Relaxed surfaces of Bi2Se3 (Pnma)

Miller indices refer to the conventional cell with roughly a = 11.8 Å, b = 4.1 Å, c = 11.6 Å. A slab's termination, or an adsorbate's site, needn't be the most stable one. Unless it was free, the lattice is the bulk crystal's, which may come from another functional.

A (100) slab (8 Bi and 12 Se atoms), relaxed in r2SCAN+D4 with the first 6 atoms held:
20
Lattice="4.1233 0 0 0 11.5649 0 0 0 25.6769" pbc="T T F"
Se 3.092 5.177 11.336
Bi 3.092 0.445 11.672
Se 1.031 2.27 12.416
Se 3.092 8.052 13.261
Bi 1.031 6.227 14.005
Se 1.031 10.96 14.341
Se 3.092 9.333 7.137
Se 1.031 6.26 8.114
Bi 1.031 11.007 8.065
Se 3.092 1.577 9.185
Bi 3.092 7.568 9.408
Bi 1.031 3.768 10.065
Se 1.031 9.969 10.514
Se 3.092 4.186 15.163
Bi 3.092 9.55 15.612
Bi 1.031 1.785 16.268
Se 1.031 7.359 16.492
Se 3.092 0.477 17.563
Bi 3.092 5.224 17.612
Se 1.031 3.551 18.54

A (101) slab (16 Bi and 24 Se atoms), relaxed in r2SCAN+D4:
40
Lattice="4.1233 0 0 0 16.7109 0 0 0 32.3765" pbc="T T F"
Se 1.031 11.601 8.498
Se 3.092 15.827 8.635
Se 3.092 2.871 9.066
Bi 1.031 4.625 9.516
Bi 3.092 13.025 9.693
Bi 1.031 0.044 10.309
Se 3.092 7.09 10.408
Bi 1.031 9.327 10.93
Se 1.031 14.39 11.65
Se 3.092 11.037 11.903
Se 1.031 4.232 12.188
Se 3.092 0.822 12.74
Bi 3.092 6.128 12.955
Se 1.031 8.296 13.516
Bi 3.092 15.034 13.773
Bi 3.092 10.37 14.747
Se 1.031 12.273 14.713
Bi 1.031 1.761 14.949
Se 1.031 4.771 15.501
Se 1.031 15.723 15.635
Se 3.092 7.584 16.742
Se 3.092 1.825 16.876
Bi 3.092 4.835 17.427
Bi 1.031 12.938 17.63
Se 3.092 11.035 17.664
Bi 1.031 8.273 18.604
Se 3.092 15.011 18.861
Bi 1.031 0.469 19.421
Se 1.031 5.774 19.636
Se 3.092 2.364 20.189
Se 1.031 12.27 20.474
Se 3.092 8.917 20.726
Bi 3.092 13.98 21.446
Se 1.031 16.217 21.968
Bi 3.092 6.552 22.068
Bi 1.031 10.282 22.684
Bi 3.092 1.971 22.86
Se 1.031 3.725 23.31
Se 1.031 7.48 23.741
Se 3.092 11.706 23.878

A (011) slab (24 Bi and 36 Se atoms), relaxed in r2SCAN+D4:
60
Lattice="12.278 0 0 0 12.0626 0 0 0 25.2038" pbc="T T F"
Se 8.954 0.875 7.082
Se 2.815 5.157 7.082
Se 3.865 1.435 7.628
Se 10.004 4.597 7.628
Bi 3.755 7.575 7.79
Bi 9.894 10.519 7.79
Se 0.456 2.544 8.368
Se 6.595 3.487 8.368
Bi 6.523 0.728 8.581
Bi 0.384 5.303 8.581
Se 1.44 8.415 8.846
Se 7.579 9.679 8.846
Bi 8.349 6.038 9.139
Bi 2.21 12.056 9.139
Bi 10.294 2.155 9.488
Bi 4.155 3.876 9.488
Se 4.967 6.595 9.986
Se 11.106 11.499 9.986
Se 10.418 7.639 10.09
Se 4.279 10.455 10.09
Se 7.651 0.711 11.24
Se 1.512 5.32 11.24
Se 2.521 1.494 11.372
Se 8.66 4.537 11.372
Bi 2.479 7.906 11.452
Bi 8.618 10.188 11.452
Se 11.299 2.594 12.273
Se 5.16 3.438 12.273
Bi 11.016 6.283 12.356
Bi 4.877 11.811 12.356
Bi 0.477 0.251 12.848
Bi 6.616 5.78 12.848
Se 0.195 8.625 12.931
Se 6.334 9.469 12.931
Bi 9.014 1.875 13.752
Bi 2.875 4.157 13.752
Se 8.973 7.526 13.831
Se 2.834 10.568 13.831
Se 3.843 6.743 13.964
Se 9.982 11.351 13.964
Se 1.075 1.608 15.114
Se 7.214 4.424 15.114
Se 6.526 0.564 15.218
Se 0.387 5.468 15.218
Bi 1.199 8.186 15.716
Bi 7.338 9.908 15.716
Bi 3.144 0.006 16.065
Bi 9.283 6.025 16.065
Se 10.053 2.383 16.358
Se 3.914 3.648 16.358
Bi 4.97 6.76 16.623
Bi 11.109 11.334 16.623
Se 11.037 8.575 16.835
Se 4.898 9.519 16.835
Bi 7.738 1.543 17.414
Bi 1.599 4.488 17.414
Se 7.628 7.466 17.575
Se 1.489 10.628 17.575
Se 2.539 6.906 18.122
Se 8.678 11.188 18.122

A (113) slab (32 Bi and 48 Se atoms), relaxed in r2SCAN+D4 with the first 30 atoms held:
80
Lattice="12.7479 0 0 -4.0011 16.4547 0 0 0 25.7884" pbc="T T F"
Se -1.393 13.261 10.914
Se 2.138 11.718 11.093
Se 3.309 2.633 11.558
Bi -0.826 15.911 11.608
Bi 8.882 2.132 11.675
Se 6.982 4.182 11.776
Bi 3.789 5.694 11.793
Se 3.826 8.536 12.035
Se 6.349 15.8 12.11
Se 6.627 0.503 12.227
Bi 3.996 14.458 12.324
Bi 8.162 13.296 12.426
Se 9.533 10.797 12.522
Se 5.81 11.955 12.64
Se -0.414 2.764 12.714
Bi -0.377 5.606 12.956
Se 9.178 7.118 12.974
Bi 7.278 9.168 13.074
Bi 0.237 11.843 13.142
Se 0.103 8.667 13.191
Se -2.727 16.036 13.657
Se 0.804 14.494 13.835
Se 1.976 5.408 14.3
Bi 1.842 2.232 14.35
Bi 7.549 4.908 14.418
Se 5.648 6.958 14.518
Bi 2.455 8.469 14.535
Se 2.492 11.311 14.777
Se 9.017 2.121 14.852
Se 5.293 3.279 14.969
Se -1.705 13.75 7.049
Bi -1.675 16.359 7.536
Se 2.844 3.165 7.775
Bi 2.957 6.303 8.077
Se 3.293 9.015 8.248
Se -0.316 10.552 8.196
Bi 0.294 13.068 8.76
Se 0.673 16.333 8.805
Se 8.642 1.529 9.068
Bi 4.955 2.654 9.325
Bi 6.133 15.656 9.34
Se 5.214 5.745 9.387
Se 7.625 12.959 9.388
Se -1.869 7.993 9.632
Se 3.933 14.125 9.577
Bi 9.602 10.363 9.744
Se 0.842 0.018 9.894
Se 7.141 9.12 9.938
Bi 5.521 11.411 9.939
Bi 1.343 9.308 10.075
Bi 0.921 2.845 10.174
Se 1.436 5.929 10.366
Bi 8.853 6.35 10.371
Se 10.644 4.409 10.607
Bi 6.45 0.734 15.262
Se 8.193 13.439 15.264
Bi 7.067 15.94 15.33
Se 11.057 5.569 15.427
Bi -1.526 8.648 15.432
Se 4.57 14.715 15.42
Se 7.908 9.681 15.821
Se -1.231 11.447 15.962
Bi -0.861 14.712 15.992
Bi 5.899 11.564 16.059
Se 3.735 0.805 16.423
Se 0.291 2.403 16.552
Bi 0.716 5.199 16.731
Se 0.567 8.173 17.024
Bi 5.909 7.583 17.134
Se 4.132 9.551 17.081
Bi 1.162 11.345 17.178
Bi 9.395 2.51 17.475
Se 7.701 4.903 17.6
Se 1.26 14.013 17.641
Bi 5.307 3.643 17.698
Se 3.796 5.882 17.843
Se 6.895 16.337 18.031
Se 7.217 1.094 18.07
Bi 4.656 14.731 18.146
Se 6.163 12.5 18.534

A (212) slab (32 Bi and 48 Se atoms), relaxed in r2SCAN+D4 with the first 26 atoms held:
80
Lattice="14.2041 0 0 4.7879 13.8055 0 0 0 27.8792" pbc="T T F"
Se 11.678 2.87 11.849
Se 15.863 12.83 12.115
Bi 8.407 13.327 12.103
Se 0.575 0.085 12.831
Bi 12.82 13.394 12.843
Se 4.761 10.046 13.097
Bi 6.062 3.743 13.548
Se 14.23 7.543 13.635
Se 8.325 10.985 13.63
Se 3.379 2.792 13.727
Se 8.874 5.058 13.677
Bi 11.918 5.974 13.773
Bi 11.967 0.888 13.88
Bi 16.282 10.395 13.999
Bi 2.127 5.309 14.107
Se 5.72 0.298 14.249
Se 14.019 3.74 14.244
Se 5.17 6.225 14.202
Se 10.666 8.49 14.152
Bi 7.983 7.54 14.331
Se 9.284 1.237 14.782
Se 13.469 11.197 15.049
Bi 6.013 11.695 15.036
Bi 10.426 11.761 15.777
Se 17.173 12.258 15.764
Se 16.571 8.413 16.03
Se 9.581 13.283 7.122
Se 8.322 5.654 7.843
Se 13.701 8.198 7.838
Se 8.466 0.099 7.989
Bi 11.016 7.149 7.979
Bi 16.777 9.196 8.035
Se 4.96 10.433 8.216
Se 15.638 11.642 8.185
Bi 7.16 13.53 8.174
Se 4.552 6.603 8.284
Se 9.909 9.503 8.326
Bi 6.832 8.16 8.36
Bi 13.071 10.884 8.467
Bi 6.16 0.873 9.034
Se 13.452 0.576 9.169
Se 2.983 1.681 9.894
Bi 10.528 0.906 10.107
Se 7.258 11.621 10.205
Bi 8.268 5.257 10.493
Se 11.151 6.683 10.68
Se 16.577 9.027 10.746
Se 5.678 4.234 10.816
Bi 14.261 7.53 10.81
Bi 4.551 11.925 10.836
Se 10.697 12.533 10.763
Bi 14.55 2.155 11.03
Bi 4.255 6.69 10.956
Se 7.361 7.827 11.056
Se 1.981 5.175 11.196
Se 13.063 10.116 11.193
Se 8.144 1.859 11.345
Bi 10.367 9.319 11.269
Bi 9.476 4.379 16.369
Bi 3.402 2.161 16.452
Se 11.788 5.983 16.485
Se 5.915 9.421 16.534
Se 6.472 3.434 16.644
Se 0.925 1.16 16.807
Bi 5.435 5.838 16.916
Bi 13.785 9.105 16.869
Bi 14.322 13.102 16.888
Se 11.484 2.191 16.957
Bi 13.793 3.529 16.959
Se 2.686 4.716 17.036
Se 8.197 6.903 16.986
Se 8.16 12.678 17.001
Se 11.697 13.502 17.756
Se 10.973 9.612 17.95
Bi 3.661 10.414 17.854
Se 14.803 10.726 18.716
Bi 7.693 10.757 18.88
Se 5.335 11.798 19.589
Bi 11.603 11.516 19.696
Se 9.205 12.069 20.72

A (112) slab (32 Bi and 48 Se atoms), relaxed in r2SCAN+D4 with the first 34 atoms held:
80
Lattice="12.7479 0 0 -2.6674 13.9513 0 0 0 27.8653" pbc="T T F"
Se 10.512 1.984 11.574
Se 10.867 5.68 11.855
Bi 0.508 10.874 11.963
Se 1.436 3.46 12.092
Bi 8.611 3.974 12.075
Se 7.143 6.792 12.197
Bi 9.496 8.15 12.251
Bi 5.33 9.309 12.38
Se 7.683 10.667 12.434
Se 3.309 0.047 12.539
Bi 6.215 13.484 12.556
Bi 1.57 6.584 12.668
Se 3.959 11.779 12.776
Se 6.982 1.524 13.057
Bi 3.789 3.002 13.371
Se 9.667 13.9 13.699
Se 2.138 9.047 13.868
Se -1.393 10.594 13.997
Se 3.826 5.741 14.167
Bi -0.377 2.687 14.494
Se 9.178 4.166 14.808
Se 9.533 7.862 15.089
Bi -0.826 13.057 15.198
Se 0.103 5.643 15.326
Bi 7.278 6.156 15.31
Se 5.81 8.974 15.432
Bi 8.162 10.332 15.486
Bi 3.996 11.491 15.614
Se 6.349 12.849 15.668
Bi 7.549 1.715 15.79
Se 1.976 2.229 15.773
Bi 0.237 8.767 15.902
Se 5.293 0.01 16.011
Se 5.648 3.706 16.291
Se -0.37 9.466 7.131
Se 1.138 6.08 7.764
Bi -0.371 11.939 8.07
Se -0.546 3.367 8.569
Se 9.156 13.639 8.634
Bi 1.666 8.501 8.706
Se 2.729 1.255 8.876
Bi 10.067 1.68 8.916
Se 8.483 4.575 8.992
Bi 11.018 5.74 9.038
Se 9.018 8.484 9.216
Se 1.978 11.786 9.344
Bi 6.904 6.917 9.439
Bi 2.598 4.264 9.646
Se 5.283 9.504 9.616
Bi 7.537 11.189 9.657
Se 5.584 13.232 9.925
Bi 4.87 0.577 10.349
Se -1.757 11.607 10.481
Se 3.435 6.8 10.704
Se -0.089 8.404 10.833
Se 5.1 3.511 10.937
Bi 0.819 0.414 10.968
Se 11.06 2.179 16.928
Bi 2.593 5.276 16.898
Se 0.834 11.237 17.032
Se 10.057 12.841 17.162
Se 2.502 8.034 17.384
Bi 11.29 5.113 17.516
Se 7.908 6.408 17.94
Bi 0.814 1.425 18.219
Bi 5.955 8.452 18.208
Se 8.21 10.137 18.25
Bi 6.589 12.724 18.426
Se -1.234 7.854 18.522
Se 4.475 11.157 18.65
Bi 2.474 13.901 18.827
Se 7.677 1.114 18.874
Bi 6.093 4.009 18.949
Se 0.683 4.435 18.989
Se 4.337 6.002 19.231
Bi -0.921 11.14 19.159
Se 3.958 2.323 19.296
Bi 1.116 7.702 19.795
Se -0.394 13.561 20.101
Se 1.115 10.175 20.734

A (210) slab (32 Bi and 48 Se atoms), relaxed in r2SCAN+D4 with the first 32 atoms held:
80
Lattice="11.5649 0 0 0 14.6121 0 0 0 28.0816" pbc="T T F"
Bi 1.975 2.243 11.606
Bi 3.807 9.549 11.606
Se 9.295 6.072 11.727
Se 8.052 13.378 11.727
Se 7.322 2.596 11.848
Se 10.025 9.902 11.848
Se 4.243 0.38 12.83
Se 1.54 7.686 12.83
Se 3.512 4.211 12.951
Se 2.27 11.517 12.951
Bi 9.59 0.734 13.072
Bi 7.758 8.04 13.072
Bi 11.12 5.523 13.848
Bi 6.227 12.829 13.848
Se 0.605 2.156 14.044
Se 6.388 5.8 14.038
Se 5.177 9.462 14.044
Se 10.96 13.106 14.038
Bi 5.338 2.433 14.233
Bi 0.445 9.739 14.233
Bi 3.807 7.222 15.01
Bi 1.975 14.528 15.01
Se 9.295 3.745 15.13
Se 8.052 11.051 15.13
Se 7.322 0.269 15.252
Se 10.025 7.575 15.252
Se 1.54 5.359 16.234
Se 4.243 12.665 16.234
Se 3.512 1.883 16.355
Se 2.27 9.19 16.355
Bi 7.758 5.713 16.476
Bi 9.59 13.019 16.476
Se 10.973 2.959 7.244
Se 6.374 10.265 7.244
Bi 10.657 0.2 8.112
Bi 6.69 7.506 8.112
Se 7.139 4.666 8.227
Se 10.208 11.972 8.227
Se 8.031 1.036 8.281
Se 9.316 8.342 8.281
Bi 2.08 4.366 8.352
Bi 3.703 11.672 8.352
Se 3.634 6.517 9.131
Se 2.149 13.823 9.131
Se 3.979 2.642 9.275
Bi 9.267 3.345 9.317
Se 1.803 9.948 9.275
Bi 8.081 10.651 9.317
Bi 6.312 0.504 10.521
Bi 5.291 4.786 10.533
Bi 11.036 7.81 10.521
Bi 0.491 12.092 10.533
Se 0.597 4.475 10.6
Se 5.185 11.781 10.6
Se 11.141 0.588 10.768
Se 6.207 7.894 10.768
Se 0.424 0.062 17.314
Se 5.358 7.368 17.314
Bi 11.074 3.17 17.549
Se 6.38 3.48 17.482
Bi 6.274 10.476 17.549
Se 10.968 10.786 17.482
Bi 5.253 0.146 17.56
Bi 0.529 7.452 17.56
Bi 3.484 4.611 18.765
Se 9.762 5.314 18.807
Bi 2.298 11.917 18.765
Se 7.586 12.62 18.807
Se 9.416 1.439 18.95
Se 7.931 8.745 18.95
Bi 7.862 3.59 19.73
Bi 9.485 10.896 19.73
Se 2.249 6.92 19.8
Se 3.534 14.226 19.8
Se 1.357 3.29 19.854
Se 4.426 10.596 19.854
Bi 0.908 0.45 19.97
Bi 4.875 7.756 19.97
Se 5.191 4.997 20.838
Se 0.592 12.303 20.838

A (013) slab (32 Bi and 48 Se atoms), relaxed in r2SCAN+D4 with the first 40 atoms held:
80
Lattice="12.0626 0 0 0 16.9341 0 0 0 24.2464" pbc="T T F"
Bi 6.24 2.416 10.046
Bi 11.854 10.883 10.046
Se 2.593 2.215 10.261
Bi 1.849 4.967 10.336
Se 0.637 7.829 10.294
Se 3.439 10.682 10.261
Bi 4.182 13.434 10.336
Se 5.394 16.296 10.294
Se 7.544 4.858 10.453
Se 10.549 13.325 10.453
Se 4.518 7.19 10.977
Se 1.513 15.657 10.977
Se 11.425 4.219 11.136
Bi 10.214 7.081 11.094
Se 6.669 12.686 11.136
Bi 7.88 15.548 11.094
Se 8.624 1.366 11.169
Se 9.47 9.833 11.169
Bi 0.209 1.165 11.384
Bi 5.822 9.632 11.384
Bi 6.24 5.428 12.862
Bi 11.854 13.895 12.862
Se 5.394 2.373 13.11
Se 2.593 5.227 13.077
Se 0.637 10.841 13.11
Se 3.439 13.694 13.077
Bi 1.849 7.979 13.152
Bi 4.182 16.446 13.152
Se 7.544 7.87 13.269
Se 10.549 16.337 13.269
Se 1.513 1.735 13.793
Se 4.518 10.202 13.793
Bi 7.88 1.626 13.91
Bi 10.214 10.093 13.91
Se 8.624 4.378 13.985
Se 11.425 7.231 13.952
Se 9.47 12.845 13.985
Se 6.669 15.698 13.952
Bi 0.209 4.177 14.2
Bi 5.822 12.644 14.2
Se 3.297 7.781 7.318
Se 2.734 16.248 7.318
Se 0.568 4.799 7.546
Se 5.463 13.266 7.546
Bi 1.882 1.88 7.631
Se 7.187 1.884 7.597
Bi 11.933 7.779 7.628
Bi 4.149 10.347 7.631
Se 10.907 10.351 7.597
Bi 6.161 16.246 7.628
Se 11.416 1.203 8.285
Se 6.678 9.67 8.285
Se 9.509 6.806 8.437
Se 8.585 15.273 8.437
Se 4.281 4.23 8.484
Bi 5.487 6.56 8.522
Se 1.75 12.697 8.484
Bi 0.544 15.027 8.522
Bi 10.379 3.838 8.605
Bi 7.715 12.305 8.605
Bi 4.348 2.755 15.642
Bi 1.683 11.222 15.642
Bi 11.519 0.033 15.724
Bi 6.575 8.5 15.724
Se 10.313 2.363 15.763
Se 2.554 8.254 15.809
Se 7.781 10.83 15.763
Se 3.477 16.721 15.809
Se 5.385 5.39 15.961
Se 0.647 13.857 15.961
Se 1.156 4.709 16.649
Bi 7.914 4.713 16.615
Bi 0.129 7.281 16.619
Se 4.876 13.176 16.649
Bi 10.18 13.18 16.615
Bi 5.902 15.748 16.619
Se 6.6 1.793 16.7
Se 11.494 10.261 16.7
Se 8.766 7.279 16.929
Se 9.328 15.746 16.929

A (111) slab (24 Bi and 36 Se atoms), relaxed in r2SCAN+D4 with the first 24 atoms held:
60
Lattice="12.278 0 0 1.3847 12.6725 0 0 0 25.0775" pbc="T T F"
Se 10.425 5.036 10.423
Se 5.166 4.106 10.454
Se 1.573 2.615 10.927
Se 8.592 1.685 10.957
Bi 1.855 9.801 11.047
Se 4.286 7.896 11.344
Se 12.685 12.229 11.286
Se 5.162 0.361 11.546
Se 11.305 8.634 11.911
Bi 2.605 4.869 12.039
Bi 11.023 3.059 12.31
Bi 10.273 11.113 12.323
Bi 6.61 2.472 12.768
Bi 8.744 7.09 12.754
Bi 2.75 0.662 13.038
Se 7.712 9.569 13.166
Se 12.471 5.169 13.532
Se 2.453 10.307 13.733
Se 6.332 5.974 13.791
Bi 4.884 8.402 14.03
Se 9.04 3.846 14.12
Se 3.781 2.916 14.151
Se 0.188 1.424 14.624
Se 7.207 0.495 14.654
Se 2.849 3.819 7.162
Se 10.061 2.638 7.355
Se 0.621 0.94 7.631
Bi 3.215 10.962 7.567
Se 6.509 1.608 7.693
Se 5.136 8.828 7.673
Se 13.038 9.949 8.057
Bi 12.605 3.648 8.589
Bi 3.91 5.83 8.575
Bi 11.929 12.587 8.579
Bi 8.128 3.492 8.96
Bi 4.327 1.841 9.151
Bi 10.22 8.372 9.391
Se 9.253 10.826 9.485
Se 1.532 6.264 9.819
Se 7.786 7.211 10.033
Bi 6.142 9.534 10.039
Se 3.838 11.518 10.14
Se 2.901 6.685 14.937
Bi 12.875 8.669 15.039
Se 11.231 10.992 15.045
Se 5.207 11.939 15.258
Se 9.764 7.377 15.592
Bi 8.797 9.831 15.687
Bi 1.027 3.689 15.927
Bi 9.504 2.039 16.117
Bi 5.027 1.883 16.488
Bi 7.088 5.616 16.498
Bi 2.829 12.373 16.503
Se 5.979 8.254 17.021
Se 11.123 3.923 17.385
Se 4.733 4.59 17.446
Se 1.603 9.375 17.405
Bi 3.524 7.241 17.51
Se 7.571 2.893 17.723
Se 2.506 1.711 17.915

A (110) slab (24 Bi and 36 Se atoms), relaxed in r2SCAN+D4 with the first 24 atoms held:
60
Lattice="11.5649 0 0 0 12.7479 0 0 0 27.1439" pbc="T T F"
Se 1.54 9.811 11.415
Bi 7.758 10.216 11.553
Bi 1.975 4.238 11.689
Se 7.322 4.643 11.827
Se 5.177 11.846 12.111
Bi 0.445 12.163 12.219
Se 3.512 6.493 12.46
Se 8.052 0.92 12.733
Bi 11.12 7.998 12.974
Se 6.388 8.315 13.083
Se 4.243 2.77 13.366
Bi 9.59 3.175 13.504
Bi 3.807 9.945 13.64
Se 10.025 10.35 13.778
Se 0.605 4.805 14.061
Bi 5.338 5.123 14.17
Se 2.27 12.201 14.411
Se 9.295 6.627 14.684
Bi 6.227 0.957 14.925
Se 10.96 1.274 15.033
Se 1.54 8.477 15.317
Bi 7.758 8.882 15.455
Bi 1.975 2.904 15.59
Se 7.322 3.309 15.729
Se 11.471 3.545 7.47
Se 1.823 11.062 7.495
Bi 1.766 5.504 8.037
Bi 0.607 0.497 8.505
Se 3.321 8.105 8.67
Se 7.965 2.071 8.764
Se 3.937 4.301 9.177
Bi 11.553 9.407 9.193
Se 6.457 9.536 9.25
Bi 9.623 4.075 9.441
Bi 3.947 10.677 9.635
Se 10.201 11.69 9.705
Bi 5.08 6.683 10.163
Se 0.468 6.108 10.295
Se 2.361 0.703 10.552
Se 9.417 8.095 10.703
Bi 6.368 2.281 10.965
Se 10.989 2.535 11.233
Se 5.207 10.585 15.911
Bi 0.586 10.84 16.178
Se 3.634 5.025 16.441
Se 8.143 12.418 16.592
Se 6.25 7.012 16.848
Bi 10.862 6.437 16.98
Se 4.418 1.43 17.438
Bi 9.729 2.443 17.509
Bi 3.84 9.046 17.703
Se 0.675 3.585 17.894
Bi 5.77 3.713 17.951
Se 9.719 8.819 17.967
Se 2.182 11.05 18.379
Se 9.104 5.016 18.474
Bi 6.39 12.623 18.639
Bi 7.549 7.616 19.107
Se 7.606 2.058 19.649
Se 5.688 9.575 19.674

A (311) slab (32 Bi and 48 Se atoms), relaxed in r2SCAN+D4 with the first 34 atoms held:
80
Lattice="12.278 0 0 4.1542 16.771 0 0 0 27.8399" pbc="T T F"
Se 2.958 9.542 11.558
Se 6.551 11.09 11.791
Se 2.453 3.835 11.881
Bi 0.471 1.867 12.041
Se 11.81 11.938 12.174
Se 15.24 13.385 12.229
Se 9.92 0.438 12.302
Bi 11.513 15.452 12.378
Bi 4.134 6.859 12.593
Se 9.101 13.993 12.817
Bi 12.407 9.331 12.995
Bi 7.994 8.603 13.148
Se 11.301 3.94 13.326
Bi 3.989 11.075 13.55
Se 6.327 0.724 13.841
Bi 8.889 2.482 13.765
Se 5.162 4.549 13.914
Se 8.592 5.996 13.969
Bi 7.653 16.067 14.102
Se 5.671 14.099 14.262
Se 13.851 6.844 14.352
Se 5.166 8.391 14.585
Se 1.068 1.136 14.675
Bi 15.518 15.94 14.835
Se 10.425 9.239 14.967
Se 13.856 10.687 15.023
Se 12.69 14.511 15.096
Bi 10.128 12.753 15.171
Bi 2.75 4.16 15.386
Se 7.717 11.295 15.61
Bi 11.023 6.633 15.789
Bi 6.61 5.904 15.941
Se 9.916 1.242 16.12
Bi 2.605 8.377 16.344
Se 7.919 2.905 7.17
Se 7.967 9.791 8.139
Se 11.989 10.38 8.513
Se 4.269 2.5 8.605
Bi 6.203 4.398 8.735
Se 4.214 12.118 8.707
Se 3.972 6.421 9.304
Bi 8.737 1.659 9.369
Bi 1.951 4.732 9.351
Se 11.348 3.04 9.513
Bi 5.759 9.582 9.603
Bi 9.774 10.841 9.923
Se 10.572 16.488 10.016
Bi 13.853 11.592 10.173
Se 12.679 6.678 10.439
Bi 5.269 13.373 10.766
Bi 10.521 5.178 10.926
Se 7.519 3.443 11.046
Bi 4.785 1.725 11.146
Se 6.559 7.298 11.184
Se 10.006 8.494 11.286
Se 6.917 16.6 11.477
Bi 11.686 16.65 16.53
Se 3.799 1.812 16.654
Se 9.113 14.813 16.735
Se 7.191 3.329 16.754
Bi 6.07 13.301 16.946
Se 4.102 11.533 16.962
Se 12.454 3.953 17.258
Bi 14.111 13.4 17.362
Se 3.844 5.636 17.476
Se 16.051 15.299 17.532
Se 8.981 6.839 17.69
Se 12.549 7.848 17.877
Bi 8.781 10.288 17.932
Se 11.187 11.665 17.983
Bi 1.538 1.711 18.175
Bi 5.18 3.551 18.771
Se 12.501 15.251 18.917
Bi 9.177 4.453 18.994
Bi 10.022 13.795 19.107
Bi 13.215 5.48 19.397
Se 7.582 12.092 19.443
Se 2.555 2.938 20.262
Se 6.959 4.936 20.398
Se 10.999 5.362 20.842

A (113) slab (32 Bi and 48 Se atoms), relaxed in r2SCAN+D4 with the first 27 atoms held:
80
Lattice="12.7479 0 0 -4.0011 16.4547 0 0 0 25.354" pbc="T T F"
Bi 0.957 2.831 10.819
Se 10.512 4.342 10.836
Bi 8.611 6.392 10.936
Bi 1.57 9.068 11.004
Se 1.436 5.892 11.054
Se -1.393 13.261 11.519
Se 2.138 11.718 11.697
Se 3.309 2.633 12.163
Bi -0.826 15.911 12.212
Bi 8.882 2.132 12.28
Se 6.982 4.182 12.38
Bi 3.789 5.694 12.398
Se 3.826 8.536 12.64
Se 6.349 15.8 12.714
Se 6.627 0.503 12.832
Bi 3.996 14.458 12.928
Bi 8.162 13.296 13.03
Se 9.533 10.797 13.127
Se 5.81 11.955 13.244
Se -0.414 2.764 13.319
Bi -0.377 5.606 13.561
Se 9.178 7.118 13.578
Bi 7.278 9.168 13.679
Bi 0.237 11.843 13.746
Se 0.103 8.667 13.796
Se -2.727 16.036 14.261
Se 0.804 14.494 14.44
Se 8.999 9.946 7.308
Se 5.469 11.446 7.421
Se 11.616 0.986 7.597
Se -0.247 5.227 7.605
Bi 10.788 7.543 7.709
Se 8.567 6.029 7.815
Se -1.921 13.664 7.753
Bi 6.541 9.006 7.88
Bi 10.314 3.671 8.207
Bi -1.994 16.316 8.192
Se 2.771 3.044 8.32
Bi 2.655 6.069 8.574
Se 3.031 8.811 8.743
Se -0.343 10.449 8.956
Bi 0.215 13.031 9.305
Se 0.475 16.263 9.439
Se 8.326 1.563 9.635
Bi 6.393 16.148 9.587
Bi 4.874 2.57 9.865
Se 5.058 5.672 9.959
Bi 9.642 10.575 9.998
Bi 5.281 11.881 10.037
Se 4.065 14.351 9.962
Se 7.732 13.071 10.186
Se -1.906 7.966 10.416
Se 7.109 9.159 10.528
Se -3.193 16.449 10.683
Bi 7.483 4.778 14.971
Se 1.945 5.372 15.06
Se 5.592 6.906 15.156
Bi 1.974 2.019 15.258
Bi 2.554 8.538 15.43
Se 2.485 11.355 15.432
Bi 6.724 16.241 15.441
Se 8.965 2.146 15.521
Bi 6.469 0.961 15.609
Se 5.281 3.362 15.679
Se 4.467 14.777 15.901
Se 10.912 5.57 15.965
Bi -1.514 8.689 15.981
Bi 5.788 12.238 16.03
Se 8.048 13.666 16.029
Se 7.857 9.911 16.296
Se -1.266 11.45 16.579
Bi -0.886 14.723 16.597
Se 3.697 0.799 17.145
Se 0.065 2.264 17.131
Bi 0.397 4.983 17.3
Bi 6.344 7.981 17.492
Se 0.587 8.177 17.575
Se 4.166 9.324 17.831
Bi 1.096 11.448 17.84
Se 1.113 14.061 18.32
